Relaxed structures from a DFT study of these cases:
- Mo(C6H6)2 adsorbed on a full inhibitor layer of acetylacetone (enol) (bound by Hacac → C5H7O2* + ½ H2; 3.4 per nm²) on bare TiN(100)
- the reaction [C5H7O2]* + Mo(C6H6)2 → [C5H7O2]Mo(C6H6)* + C6H6 at a full inhibitor layer of acetylacetone (enol) (bound by Hacac → C5H7O2* + ½ H2; 3.4 per nm²) on bare TiN(100)
- the reaction Mo(C6H6)2 → C12H11Mo* + H* (by C-H scission, on the surface's metal atoms) at a full inhibitor layer of acetylacetone (enol) (bound by Hacac → C5H7O2* + ½ H2; 3.4 per nm²) on bare TiN(100)
- Mo(C6H6)2 adsorbed on a full inhibitor layer of acetylacetone (enol) (bound by Hacac → C5H7O2* + ½ H2; 3.4 per nm²), less one molecule per cell, on bare TiN(100)
- the reaction [C5H7O2]* + Mo(C6H6)2 → [C5H7O2]Mo(C6H6)* + C6H6 at a full inhibitor layer of acetylacetone (enol) (bound by Hacac → C5H7O2* + ½ H2; 3.4 per nm²), less one molecule per cell, on bare TiN(100)
- the reaction Mo(C6H6)2 → C12H11Mo* + H* (by C-H scission, on the surface's metal atoms) at a full inhibitor layer of acetylacetone (enol) (bound by Hacac → C5H7O2* + ½ H2; 3.4 per nm²), less one molecule per cell, on bare TiN(100)

They can include metastable forms and reference structures, such as a clean host or a free molecule. Learned potentials proposed many of the starting structures, and made any amorphous part.

A slab (C42H54MoN80O12Ti80), relaxed in r2SCAN+rVV10 with the first 80 atoms held:
269
Lattice="13.3585 0 0 0 13.3585 0 0 0 30" pbc="T T F"
N 0 0 6
N 6.679 0 6
Ti 4.676 0.668 6
Ti 11.355 0.668 6
N 2.672 1.336 6
N 9.351 1.336 6
Ti 0.668 2.004 6
Ti 7.347 2.004 6
N 5.343 2.672 6
N 12.023 2.672 6
Ti 3.34 3.34 6
Ti 10.019 3.34 6
N 1.336 4.008 6
N 8.015 4.008 6
Ti 6.011 4.676 6
Ti 12.691 4.676 6
N 4.008 5.343 6
N 10.687 5.343 6
Ti 2.004 6.011 6
Ti 8.683 6.011 6
N 0 6.679 6
N 6.679 6.679 6
Ti 4.676 7.347 6
Ti 11.355 7.347 6
N 2.672 8.015 6
N 9.351 8.015 6
Ti 0.668 8.683 6
Ti 7.347 8.683 6
N 5.343 9.351 6
N 12.023 9.351 6
Ti 3.34 10.019 6
Ti 10.019 10.019 6
N 1.336 10.687 6
N 8.015 10.687 6
Ti 6.011 11.355 6
Ti 12.691 11.355 6
N 4.008 12.023 6
N 10.687 12.023 6
Ti 2.004 12.691 6
Ti 8.683 12.691 6
Ti 0 0 8.112
Ti 6.679 0 8.112
N 4.676 0.668 8.112
N 11.355 0.668 8.112
Ti 2.672 1.336 8.112
Ti 9.351 1.336 8.112
N 0.668 2.004 8.112
N 7.347 2.004 8.112
Ti 5.343 2.672 8.112
Ti 12.023 2.672 8.112
N 3.34 3.34 8.112
N 10.019 3.34 8.112
Ti 1.336 4.008 8.112
Ti 8.015 4.008 8.112
N 6.011 4.676 8.112
N 12.691 4.676 8.112
Ti 4.008 5.343 8.112
Ti 10.687 5.343 8.112
N 2.004 6.011 8.112
N 8.683 6.011 8.112
Ti 0 6.679 8.112
Ti 6.679 6.679 8.112
N 4.676 7.347 8.112
N 11.355 7.347 8.112
Ti 2.672 8.015 8.112
Ti 9.351 8.015 8.112
N 0.668 8.683 8.112
N 7.347 8.683 8.112
Ti 5.343 9.351 8.112
Ti 12.023 9.351 8.112
N 3.34 10.019 8.112
N 10.019 10.019 8.112
Ti 1.336 10.687 8.112
Ti 8.015 10.687 8.112
N 6.011 11.355 8.112
N 12.691 11.355 8.112
Ti 4.008 12.023 8.112
Ti 10.687 12.023 8.112
N 2.004 12.691 8.112
N 8.683 12.691 8.112
N -0.001 0.002 10.24
N 6.678 0.003 10.241
Ti 4.642 0.657 10.216
Ti 11.32 0.657 10.216
Ti 0.699 2.007 10.23
Ti 7.378 2.008 10.231
N 5.344 2.672 10.236
N 12.023 2.672 10.236
Ti 3.308 3.339 10.228
Ti 9.986 3.339 10.229
Ti 6.047 4.685 10.221
Ti 12.726 4.686 10.221
N 4.009 5.342 10.241
N 10.688 5.342 10.242
Ti 1.981 6.021 10.228
Ti 8.661 6.019 10.228
Ti 4.67 7.353 10.232
Ti 11.35 7.353 10.233
Ti 0.694 8.666 10.225
Ti 7.374 8.666 10.224
N 5.343 9.351 10.241
N 12.022 9.351 10.242
Ti 3.312 10.033 10.224
Ti 9.992 10.034 10.224
Ti 6.015 11.35 10.231
Ti 12.694 11.35 10.231
Ti 2.026 12.68 10.225
Ti 8.705 12.68 10.225
N 2.672 1.332 10.259
N 9.351 1.333 10.259
N 1.335 4.011 10.266
N 8.015 4.01 10.269
N 6.672 6.685 10.26
N 13.351 6.685 10.261
N 2.677 8.015 10.263
N 9.357 8.015 10.263
N 1.329 10.686 10.261
N 8.009 10.686 10.261
N 4.015 12.016 10.258
N 10.694 12.017 10.258
Ti 5.348 2.671 12.208
Ti 12.028 2.67 12.205
Ti 4.008 5.353 12.216
Ti 10.686 5.352 12.218
Ti 5.343 9.352 12.221
Ti 12.022 9.352 12.222
Ti 0.003 13.35 12.219
Ti 6.681 13.351 12.22
N 4.702 0.671 12.305
N 11.381 0.673 12.307
N 3.355 3.346 12.337
N 10.034 3.346 12.343
N 5.987 4.67 12.325
N 12.666 4.669 12.325
N 2.018 6.008 12.305
N 8.697 6.007 12.307
N 4.672 7.348 12.326
N 11.352 7.348 12.327
N 0.654 8.691 12.3
N 7.334 8.692 12.297
N 3.352 10.015 12.294
N 10.031 10.015 12.294
N 6.015 11.357 12.326
N 12.694 11.357 12.326
N 1.989 12.694 12.303
N 8.668 12.694 12.303
Ti 2.665 1.341 12.39
Ti 9.344 1.341 12.39
N 0.651 1.991 12.361
N 7.33 1.992 12.361
Ti 1.337 4.012 12.42
Ti 8.012 4.012 12.428
Ti 0.003 6.676 12.41
Ti 6.683 6.677 12.408
Ti 2.671 8.022 12.43
Ti 9.351 8.021 12.428
Ti 1.329 10.683 12.422
Ti 8.009 10.683 12.423
Ti 4.001 12.029 12.399
Ti 10.68 12.03 12.398
O 2.941 1.162 14.37
O 9.604 1.163 14.372
O 1.207 4.112 14.401
O 7.878 4.096 14.418
O 6.64 6.711 14.369
O 13.318 6.701 14.378
O 2.664 8.056 14.383
O 9.344 8.056 14.379
O 1.388 10.669 14.371
O 8.067 10.662 14.372
O 4.104 11.924 14.395
O 10.783 11.935 14.394
H 5.089 3.142 14.798
H 11.686 3.175 14.877
C 3.902 1.399 15.171
C 10.537 1.398 15.203
H 3.411 3.488 15.203
H 9.999 3.472 15.261
C 4.249 2.834 15.439
C 10.849 2.837 15.503
C 0.631 4.055 15.535
C 4.592 12.381 15.475
C 11.257 12.383 15.482
H 0.364 1.945 15.602
C 7.322 4.075 15.563
C 6.413 6.416 15.58
C 13.1 6.402 15.588
C 2.567 8.246 15.634
C 9.25 8.241 15.631
C 1.715 10.618 15.597
C 8.392 10.609 15.598
H 7.36 1.945 15.701
C 4.635 0.387 15.808
C 11.272 0.386 15.837
H 5.195 8.136 15.945
H 5.815 10.695 15.947
H 12.497 10.705 15.93
H 10.28 6.407 16.037
H 11.89 8.122 15.97
H 0.755 12.495 15.96
H 7.434 12.487 15.957
C 6.631 5.148 16.141
C 13.314 5.124 16.138
H 3.601 6.415 16.063
C 2.2 9.463 16.231
C 8.881 9.455 16.231
C 0.736 2.74 16.255
H 2.459 12.48 16.348
H 1.783 2.505 16.445
C 7.479 2.807 16.361
C 11.774 11.349 16.436
C 5.096 11.352 16.442
C 1.545 11.883 16.394
C 8.215 11.869 16.399
H 9.132 12.462 16.372
H 4.59 2.988 16.463
H 11.175 2.984 16.533
C 9.532 7.048 16.504
C 2.845 7.058 16.515
C 12.657 7.53 16.473
C 5.963 7.55 16.454
H 1.938 6.454 16.611
H 8.623 6.45 16.607
H 0.15 8.198 16.632
H 6.813 8.221 16.612
H 5.244 0.675 16.657
H 11.867 0.665 16.699
H 4.25 10.722 16.728
H 10.935 10.708 16.718
H 8.491 2.748 16.77
H 0.186 2.733 17.196
H 6.773 2.755 17.189
H 6.293 5.006 17.16
H 12.973 4.972 17.155
H 2.284 9.509 17.311
H 8.965 9.499 17.311
H 5.541 11.793 17.331
H 12.218 11.782 17.329
H 5.595 7.211 17.422
H 12.291 7.187 17.44
H 1.328 11.676 17.443
H 7.983 11.659 17.444
H 9.859 7.34 17.502
H 3.159 7.359 17.514
H 2.213 4.212 18.344
H 2.282 1.716 18.607
C 3.108 3.725 18.715
C 3.149 2.315 18.858
H 4.205 5.582 18.962
C 4.241 4.503 19.061
C 4.323 1.685 19.34
H 4.348 0.607 19.456
C 5.413 3.874 19.552
C 5.454 2.463 19.689
H 6.274 4.471 19.83
H 6.347 1.981 20.071
Mo 3.668 3.244 20.869
H 0.726 2.995 21.688
H 1.622 5.325 21.817
C 1.729 3.17 22.06
C 2.237 4.49 22.131
H 2.148 1.067 22.406
C 2.536 2.077 22.464
C 3.553 4.718 22.602
H 3.945 5.727 22.649
C 3.85 2.306 22.939
C 4.36 3.626 23.007
H 4.468 1.47 23.244
H 5.369 3.799 23.361

A slab (C42H54MoN80O12Ti80), relaxed in r2SCAN+rVV10 with the first 80 atoms held:
269
Lattice="13.3585 0 0 0 13.3585 0 0 0 30" pbc="T T F"
N 0 0 6
N 6.679 0 6
Ti 4.676 0.668 6
Ti 11.355 0.668 6
N 2.672 1.336 6
N 9.351 1.336 6
Ti 0.668 2.004 6
Ti 7.347 2.004 6
N 5.343 2.672 6
N 12.023 2.672 6
Ti 3.34 3.34 6
Ti 10.019 3.34 6
N 1.336 4.008 6
N 8.015 4.008 6
Ti 6.011 4.676 6
Ti 12.691 4.676 6
N 4.008 5.343 6
N 10.687 5.343 6
Ti 2.004 6.011 6
Ti 8.683 6.011 6
N 0 6.679 6
N 6.679 6.679 6
Ti 4.676 7.347 6
Ti 11.355 7.347 6
N 2.672 8.015 6
N 9.351 8.015 6
Ti 0.668 8.683 6
Ti 7.347 8.683 6
N 5.343 9.351 6
N 12.023 9.351 6
Ti 3.34 10.019 6
Ti 10.019 10.019 6
N 1.336 10.687 6
N 8.015 10.687 6
Ti 6.011 11.355 6
Ti 12.691 11.355 6
N 4.008 12.023 6
N 10.687 12.023 6
Ti 2.004 12.691 6
Ti 8.683 12.691 6
Ti 0 0 8.112
Ti 6.679 0 8.112
N 4.676 0.668 8.112
N 11.355 0.668 8.112
Ti 2.672 1.336 8.112
Ti 9.351 1.336 8.112
N 0.668 2.004 8.112
N 7.347 2.004 8.112
Ti 5.343 2.672 8.112
Ti 12.023 2.672 8.112
N 3.34 3.34 8.112
N 10.019 3.34 8.112
Ti 1.336 4.008 8.112
Ti 8.015 4.008 8.112
N 6.011 4.676 8.112
N 12.691 4.676 8.112
Ti 4.008 5.343 8.112
Ti 10.687 5.343 8.112
N 2.004 6.011 8.112
N 8.683 6.011 8.112
Ti 0 6.679 8.112
Ti 6.679 6.679 8.112
N 4.676 7.347 8.112
N 11.355 7.347 8.112
Ti 2.672 8.015 8.112
Ti 9.351 8.015 8.112
N 0.668 8.683 8.112
N 7.347 8.683 8.112
Ti 5.343 9.351 8.112
Ti 12.023 9.351 8.112
N 3.34 10.019 8.112
N 10.019 10.019 8.112
Ti 1.336 10.687 8.112
Ti 8.015 10.687 8.112
N 6.011 11.355 8.112
N 12.691 11.355 8.112
Ti 4.008 12.023 8.112
Ti 10.687 12.023 8.112
N 2.004 12.691 8.112
N 8.683 12.691 8.112
N -0.001 0.002 10.241
N 6.678 0.002 10.242
Ti 4.64 0.658 10.221
Ti 11.319 0.658 10.222
Ti 0.7 2.004 10.23
Ti 7.379 2.004 10.23
N 5.343 2.671 10.237
N 12.022 2.672 10.236
Ti 3.309 3.334 10.232
Ti 9.988 3.335 10.233
Ti 6.045 4.685 10.216
Ti 12.724 4.685 10.215
N 4.009 5.34 10.24
N 10.687 5.341 10.241
Ti 1.982 6.021 10.224
Ti 8.661 6.021 10.225
Ti 4.673 7.352 10.23
Ti 11.35 7.352 10.231
Ti 0.696 8.669 10.221
Ti 7.375 8.668 10.223
N 5.344 9.351 10.241
N 12.023 9.351 10.241
Ti 3.314 10.036 10.223
Ti 9.993 10.036 10.224
Ti 6.018 11.349 10.232
Ti 12.696 11.35 10.232
Ti 2.026 12.683 10.229
Ti 8.706 12.683 10.229
N 2.672 1.333 10.27
N 9.351 1.333 10.27
N 1.336 4.011 10.26
N 8.015 4.011 10.261
N 6.672 6.685 10.258
N 13.351 6.686 10.255
N 2.679 8.015 10.26
N 9.358 8.015 10.261
N 1.331 10.687 10.262
N 8.01 10.687 10.263
N 4.015 12.017 10.259
N 10.694 12.018 10.26
Ti 5.337 2.673 12.208
Ti 12.018 2.674 12.208
Ti 4.005 5.351 12.219
Ti 10.684 5.351 12.221
Ti 5.345 9.35 12.22
Ti 12.024 9.35 12.221
Ti 0.001 13.349 12.218
Ti 6.679 13.35 12.217
N 4.699 0.673 12.327
N 11.379 0.674 12.327
N 0.653 1.998 12.343
N 7.332 1.998 12.343
N 5.985 4.672 12.306
N 12.664 4.674 12.303
N 2.018 6.008 12.302
N 8.697 6.008 12.305
N 4.673 7.345 12.325
N 11.351 7.345 12.325
N 0.657 8.687 12.288
N 7.335 8.687 12.293
N 3.354 10.009 12.295
N 10.033 10.01 12.298
N 6.015 11.353 12.325
N 12.695 11.353 12.326
N 1.99 12.693 12.308
N 8.67 12.694 12.309
Ti 2.673 1.33 12.429
Ti 9.354 1.331 12.428
N 3.355 3.351 12.366
N 10.036 3.352 12.364
Ti 1.343 4.004 12.389
Ti 8.021 4.002 12.393
Ti 0.008 6.674 12.388
Ti 6.686 6.673 12.397
Ti 2.681 8.018 12.421
Ti 9.358 8.019 12.424
Ti 1.337 10.678 12.428
Ti 8.016 10.681 12.429
Ti 4.004 12.024 12.404
Ti 10.684 12.025 12.409
O 2.797 1.239 14.426
O 9.483 1.251 14.422
O 1.057 4.201 14.374
O 7.744 4.182 14.378
O 6.58 6.777 14.394
O 13.255 6.813 14.387
O 2.623 8.031 14.367
O 9.294 8.039 14.372
O 1.35 10.627 14.376
O 8.023 10.646 14.379
O 4.046 11.986 14.365
O 10.733 11.992 14.372
H 12.253 2.198 14.819
H 5.58 2.203 14.877
C 0.071 3.967 15.144
H 0.585 1.887 15.215
H 7.281 1.861 15.194
C 6.787 3.949 15.183
C 13.096 2.534 15.44
C 12.738 6.347 15.446
C 6.453 2.512 15.47
C 6.082 6.325 15.47
C 3.34 1.247 15.576
C 10.025 1.264 15.573
C 2.286 8.071 15.59
C 8.962 8.089 15.597
C 1.439 10.44 15.628
C 8.113 10.46 15.631
C 4.275 12.272 15.576
C 10.951 12.284 15.584
H 9.977 3.393 15.734
C 12.664 4.975 15.747
H 3.146 3.369 15.764
C 6.043 4.96 15.808
H 9.903 6.202 15.949
H 4.85 8.009 15.92
H 5.488 10.547 15.929
H 3.254 6.201 15.967
H 11.526 8.031 15.951
H 12.155 10.556 15.953
H 0.404 12.266 16.03
H 7.082 12.293 16.039
C 4.052 0.179 16.142
C 10.723 0.193 16.147
C 1.8 9.223 16.228
C 8.475 9.243 16.23
H 1.534 6.196 16.263
C 3.134 2.486 16.406
C 9.844 2.523 16.381
H 8.207 6.242 16.371
C 2.438 6.798 16.374
C 9.13 6.826 16.396
C 5.565 7.356 16.427
C 12.244 7.362 16.43
C 4.725 11.133 16.444
H 6.163 2.358 16.511
H 12.767 2.41 16.473
C 11.4 11.155 16.465
C 1.155 11.63 16.5
C 7.831 11.651 16.505
H 12.02 4.681 16.568
H 3.873 10.465 16.601
H 10.545 10.495 16.64
H 2.062 12.233 16.596
H 8.74 12.25 16.605
H 5.423 4.676 16.651
H 6.407 7.99 16.719
H 13.096 7.982 16.721
H 8.82 2.574 16.764
H 2.153 2.449 16.893
H 4.386 0.313 17.165
H 11.041 0.322 17.174
H 3.882 2.572 17.195
H 10.529 2.572 17.228
H 5.111 6.921 17.315
H 11.804 6.912 17.317
H 1.708 9.175 17.307
H 8.387 9.197 17.31
H 2.595 6.98 17.438
H 9.368 7.034 17.44
H 5.096 11.464 17.413
H 11.782 11.5 17.425
H 0.833 11.346 17.501
H 7.507 11.359 17.503
H 0.227 0.776 17.697
H 0.976 4.421 17.732
H 2.494 0.478 18.685
C 0.349 0.781 18.774
C 0.989 4.373 18.813
H 3.132 4.074 18.95
H 12.202 4.645 19.006
H 11.597 1.104 19.192
C 1.637 0.605 19.336
C 2.209 4.182 19.506
C 13.137 4.504 19.536
C 12.583 0.954 19.618
Mo 0.76 2.544 20.175
C 1.802 0.601 20.743
C 2.221 4.125 20.921
C 12.746 0.944 21.025
C 13.146 4.448 20.952
H 2.788 0.477 21.174
H 3.153 3.966 21.45
H 12.219 4.54 21.505
C 0.676 0.768 21.588
C 1.01 4.26 21.645
H 11.888 1.089 21.671
H 0.802 0.777 22.664
H 1.015 4.201 22.727

A slab (C30H42N80O12Ti80), relaxed in r2SCAN+rVV10 with the first 80 atoms held:
244
Lattice="13.3585 0 0 0 13.3585 0 0 0 25" pbc="T T F"
N 0 0 6
N 6.679 0 6
Ti 4.676 0.668 6
Ti 11.355 0.668 6
N 2.672 1.336 6
N 9.351 1.336 6
Ti 0.668 2.004 6
Ti 7.347 2.004 6
N 5.343 2.672 6
N 12.023 2.672 6
Ti 3.34 3.34 6
Ti 10.019 3.34 6
N 1.336 4.008 6
N 8.015 4.008 6
Ti 6.011 4.676 6
Ti 12.691 4.676 6
N 4.008 5.343 6
N 10.687 5.343 6
Ti 2.004 6.011 6
Ti 8.683 6.011 6
N 0 6.679 6
N 6.679 6.679 6
Ti 4.676 7.347 6
Ti 11.355 7.347 6
N 2.672 8.015 6
N 9.351 8.015 6
Ti 0.668 8.683 6
Ti 7.347 8.683 6
N 5.343 9.351 6
N 12.023 9.351 6
Ti 3.34 10.019 6
Ti 10.019 10.019 6
N 1.336 10.687 6
N 8.015 10.687 6
Ti 6.011 11.355 6
Ti 12.691 11.355 6
N 4.008 12.023 6
N 10.687 12.023 6
Ti 2.004 12.691 6
Ti 8.683 12.691 6
Ti 0 0 8.112
Ti 6.679 0 8.112
N 4.676 0.668 8.112
N 11.355 0.668 8.112
Ti 2.672 1.336 8.112
Ti 9.351 1.336 8.112
N 0.668 2.004 8.112
N 7.347 2.004 8.112
Ti 5.343 2.672 8.112
Ti 12.023 2.672 8.112
N 3.34 3.34 8.112
N 10.019 3.34 8.112
Ti 1.336 4.008 8.112
Ti 8.015 4.008 8.112
N 6.011 4.676 8.112
N 12.691 4.676 8.112
Ti 4.008 5.343 8.112
Ti 10.687 5.343 8.112
N 2.004 6.011 8.112
N 8.683 6.011 8.112
Ti 0 6.679 8.112
Ti 6.679 6.679 8.112
N 4.676 7.347 8.112
N 11.355 7.347 8.112
Ti 2.672 8.015 8.112
Ti 9.351 8.015 8.112
N 0.668 8.683 8.112
N 7.347 8.683 8.112
Ti 5.343 9.351 8.112
Ti 12.023 9.351 8.112
N 3.34 10.019 8.112
N 10.019 10.019 8.112
Ti 1.336 10.687 8.112
Ti 8.015 10.687 8.112
N 6.011 11.355 8.112
N 12.691 11.355 8.112
Ti 4.008 12.023 8.112
Ti 10.687 12.023 8.112
N 2.004 12.691 8.112
N 8.683 12.691 8.112
N -0.001 0.002 10.241
N 6.678 0.002 10.241
Ti 4.639 0.658 10.221
Ti 11.319 0.658 10.221
Ti 0.701 2.004 10.229
Ti 7.38 2.004 10.229
N 5.343 2.671 10.236
N 12.022 2.672 10.237
Ti 3.309 3.335 10.232
Ti 9.987 3.335 10.232
Ti 6.046 4.686 10.216
Ti 12.725 4.686 10.216
N 4.009 5.341 10.241
N 10.688 5.341 10.241
Ti 1.983 6.021 10.226
Ti 8.661 6.022 10.225
Ti 4.671 7.352 10.231
Ti 11.351 7.352 10.231
Ti 0.696 8.668 10.223
Ti 7.375 8.669 10.222
N 5.344 9.351 10.241
N 12.023 9.351 10.241
Ti 3.313 10.036 10.224
Ti 9.993 10.036 10.224
Ti 6.017 11.349 10.232
Ti 12.696 11.349 10.232
Ti 2.026 12.683 10.229
Ti 8.706 12.683 10.228
N 2.672 1.333 10.269
N 9.351 1.333 10.269
N 1.336 4.011 10.26
N 8.015 4.011 10.26
N 6.672 6.686 10.257
N 13.351 6.685 10.257
N 2.678 8.015 10.262
N 9.358 8.015 10.261
N 1.33 10.687 10.263
N 8.01 10.687 10.262
N 4.015 12.017 10.26
N 10.694 12.017 10.26
Ti 5.338 2.673 12.207
Ti 12.017 2.674 12.207
Ti 4.007 5.351 12.221
Ti 10.685 5.351 12.221
Ti 5.345 9.35 12.22
Ti 12.024 9.35 12.221
Ti 6.679 13.35 12.217
Ti 0 13.35 12.217
N 4.7 0.674 12.324
N 11.379 0.674 12.325
N 0.653 1.998 12.342
N 7.332 1.998 12.342
N 5.986 4.672 12.304
N 12.664 4.672 12.306
N 2.019 6.008 12.305
N 8.698 6.008 12.303
N 4.672 7.346 12.326
N 11.351 7.345 12.326
N 0.656 8.687 12.293
N 7.336 8.687 12.292
N 3.353 10.01 12.298
N 10.033 10.01 12.297
N 6.015 11.353 12.324
N 12.694 11.354 12.325
N 1.99 12.695 12.308
N 8.669 12.694 12.307
Ti 2.675 1.331 12.429
Ti 9.353 1.331 12.427
N 3.357 3.352 12.363
N 10.036 3.352 12.364
Ti 1.343 4.003 12.391
Ti 8.021 4.003 12.391
Ti 0.007 6.673 12.395
Ti 6.687 6.674 12.392
Ti 2.678 8.019 12.424
Ti 9.358 8.019 12.423
Ti 1.336 10.681 12.427
Ti 8.016 10.681 12.427
Ti 4.004 12.025 12.405
Ti 10.683 12.025 12.407
O 2.81 1.246 14.421
O 9.484 1.244 14.42
O 1.067 4.176 14.375
O 7.743 4.181 14.376
O 6.583 6.78 14.388
O 13.261 6.773 14.391
O 2.614 8.038 14.374
O 9.295 8.04 14.373
O 1.341 10.644 14.378
O 8.021 10.646 14.377
O 4.047 11.997 14.367
O 10.726 11.997 14.368
H 5.599 2.19 14.87
H 12.281 2.18 14.871
H 0.622 1.86 15.205
H 7.296 1.867 15.217
C 0.109 3.941 15.177
C 6.785 3.95 15.18
C 6.459 2.513 15.476
C 13.144 2.503 15.471
C 6.079 6.327 15.461
C 12.759 6.317 15.463
C 3.351 1.259 15.573
C 10.03 1.262 15.569
C 2.275 8.086 15.596
C 8.955 8.088 15.595
C 1.424 10.456 15.63
C 8.104 10.458 15.629
C 4.264 12.277 15.582
C 10.942 12.28 15.582
H 3.382 3.387 15.732
H 10.031 3.392 15.712
C 6.035 4.962 15.797
C 12.716 4.951 15.796
H 4.841 8.005 15.908
H 11.52 7.993 15.919
H 5.476 10.553 15.932
H 12.153 10.556 15.939
H 3.223 6.202 15.954
H 9.897 6.201 15.954
H 0.393 12.289 16.037
H 7.072 12.29 16.037
C 10.718 0.188 16.149
C 4.039 0.183 16.151
C 1.782 9.237 16.229
C 8.463 9.24 16.228
C 3.181 2.525 16.372
C 9.863 2.531 16.363
H 1.523 6.233 16.36
H 8.197 6.238 16.359
C 2.442 6.822 16.395
C 9.118 6.823 16.393
C 12.24 7.344 16.422
C 5.562 7.36 16.415
C 4.71 11.135 16.447
H 6.153 2.365 16.513
H 12.847 2.353 16.509
C 11.387 11.14 16.452
C 1.141 11.646 16.504
C 7.821 11.648 16.503
H 5.416 4.679 16.64
H 12.097 4.666 16.638
H 3.858 10.465 16.597
H 10.535 10.471 16.603
H 2.05 12.244 16.606
H 8.729 12.247 16.606
H 2.144 2.621 16.702
H 8.834 2.611 16.724
H 6.402 8.001 16.696
H 13.08 7.983 16.711
H 4.357 0.312 17.178
H 11.038 0.32 17.175
H 3.825 2.546 17.25
H 10.532 2.57 17.223
H 5.117 6.929 17.308
H 11.793 6.905 17.311
H 1.688 9.189 17.308
H 8.369 9.191 17.307
H 2.67 7.028 17.441
H 9.346 7.03 17.44
H 5.077 11.462 17.418
H 11.753 11.47 17.422
H 0.813 11.355 17.502
H 7.494 11.356 17.501
